Relaxed crystal structures

Pb4Te3Se (P2/c), relaxed in r2SCAN+rVV10:
{"group": "P2/c", "cell": {"a": 7.843, "b": 9.053, "c": 7.841, "beta": 109.45}, "sites": [["Pb", "4g", 0.2622, 0.1195, 0.4976], ["Pb", "4g", 0.2548, 0.3676, 0.0077], ["Te", "2e", 0, 0.3752, 0.25], ["Te", "2e", 0, 0.8752, 0.25], ["Te", "2f", 0.5, 0.6254, 0.25], ["Se", "2f", 0.5, 0.1238, 0.25]]}

Ge4Te3S (Pc), relaxed in r2SCAN+rVV10:
{"group": "Pc", "cell": {"a": 7.189, "b": 8.62, "c": 7.217, "beta": 111.11}, "sites": [["Ge", "2a", 0.262, 0.1535, 0.4765], ["Ge", "2a", 0.7526, 0.138, 1.0003], ["Ge", "2a", 0.2641, 0.3489, 0.0207], ["Ge", "2a", 0.7247, 0.341, 0.4859], ["Te", "2a", -0.0271, 0.3653, 0.2598], ["Te", "2a", -0.0192, 0.8759, 0.2667], ["Te", "2a", 0.4801, 0.6234, 0.2676], ["S", "2a", 0.4684, 0.162, 0.2702]]}
